Relaxed point defects in Bi7Ta3O18 (P1)

Each is one defect in a periodic cell, named by the atoms that it adds and removes. Nearby atoms may have rearranged, and its site needn't be the most stable one. Unless it was free, the lattice is the bulk crystal's, which may come from another functional.

One O vacancy (Bi28O71Ta12), relaxed in r2SCAN:
111
Lattice="-6.6454 -7.6147 0.0379 -19.9564 -7.6181 0.1088 -12.1424 -11.4378 -16.134" pbc="T T T"
Bi -15.709 -13.337 -15.906
Bi -35.627 -24.81 -15.774
Bi -28.989 -20.95 -15.819
Bi -22.291 -17.178 -15.848
O -17.778 -16.868 -15.181
O -17.771 -13.655 -15.17
O -31.05 -21.251 -15.076
O -24.42 -16.889 -15.128
O -20.626 -15.246 -15.121
O -27.872 -19.068 -14.951
O -21.196 -19.002 -14.987
O -28.989 -16.897 -13.593
O -22.32 -16.849 -13.615
O -15.687 -13.6 -13.647
O -28.971 -21.251 -13.546
O -30.621 -19.055 -13.483
O -23.966 -19.064 -13.525
Bi -34.053 -22.864 -13.189
Ta -17.679 -17.166 -13.065
Bi -20.838 -15.236 -13.08
Ta -17.704 -13.338 -13.105
Ta -31.003 -20.945 -13.025
Ta -24.324 -17.174 -13.028
O -19.58 -12.981 -12.97
O -32.864 -20.563 -12.905
Bi -27.853 -19.042 -12.856
O -26.189 -17.564 -12.868
O -19.553 -17.531 -12.89
O -24.694 -15.252 -12.851
O -18.088 -15.25 -12.913
Bi -14.554 -11.453 -12.936
O -10.362 -9.749 -11.356
O -23.629 -17.394 -11.293
O -17.115 -13.117 -11.301
O -30.4 -20.71 -11.23
O -22.777 -15.223 -9.713
O -16.127 -15.217 -9.696
O -21.299 -12.899 -9.605
O -14.651 -12.884 -9.635
Bi -12.912 -11.318 -9.616
Bi -26.203 -18.929 -9.532
O -27.925 -17.501 -9.484
Bi -26.643 -15.253 -9.494
Bi -19.947 -15.248 -9.46
Ta -16.467 -13.311 -9.473
O -14.627 -9.885 -9.543
Ta -23.168 -17.104 -9.361
Ta -23.118 -13.318 -9.436
Ta -9.862 -9.493 -9.432
O -25.18 -16.833 -9.127
O -16.944 -11.413 -9.054
O -11.873 -9.223 -9.15
O -30.233 -19.031 -8.979
O -25.159 -13.666 -8.94
O -18.494 -13.668 -8.942
O -19.61 -11.487 -7.489
O -12.974 -11.499 -7.539
O -9.728 -9.186 -7.472
O -23.059 -16.785 -7.405
O -26.881 -15.122 -7.396
O -20.219 -15.124 -7.405
O -23.055 -13.642 -7.415
O -16.398 -13.614 -7.427
Bi -25.304 -13.422 -6.686
Bi -18.603 -13.389 -6.677
Bi -21.982 -11.418 -6.583
Bi -15.296 -11.425 -6.621
Bi -8.762 -7.635 -6.22
Bi -25.292 -17.261 -6.074
Bi -22.083 -15.239 -6.141
Bi -11.999 -9.655 -6.137
O -30.64 -19.014 -5.58
O -17.331 -11.39 -5.645
O -11 -7.709 -5.393
O -24.301 -15.306 -5.312
O -14.423 -9.854 -5.317
O -7.767 -5.306 -5.31
O -27.755 -17.474 -5.228
O -21.153 -12.921 -5.203
O -12.213 -9.896 -3.857
O -18.88 -9.905 -3.846
O -13.803 -7.609 -3.777
O -27.095 -15.232 -3.708
O -18.864 -13.031 -3.605
O -5.554 -5.414 -3.573
Ta -7.535 -5.731 -3.386
Ta -20.832 -13.344 -3.31
Bi -17.386 -11.486 -3.274
Ta -20.876 -9.517 -3.261
Ta -14.229 -9.516 -3.307
Bi -4.05 -3.867 -3.333
Bi -24.392 -15.184 -3.151
Bi -11.091 -7.574 -3.241
O -9.45 -6.093 -3.214
O -16.067 -9.128 -3.122
O -9.402 -9.119 -3.115
O -22.738 -13.719 -3.037
O -14.444 -11.42 -2.861
O -21.076 -11.42 -2.785
O -13.668 -9.168 -1.473
O -20.28 -9.187 -1.432
O -7.233 -6.065 -1.421
O -13.77 -6.023 -1.383
O -4.464 -3.757 -1.077
O -17.921 -11.406 -1.03
O -11.18 -7.658 -0.534
O -17.843 -7.572 -0.505
Bi -6.602 -3.839 -0.403
Bi -19.926 -11.474 -0.29
Bi -13.294 -7.607 0.038
Bi -6.658 -7.601 0.001
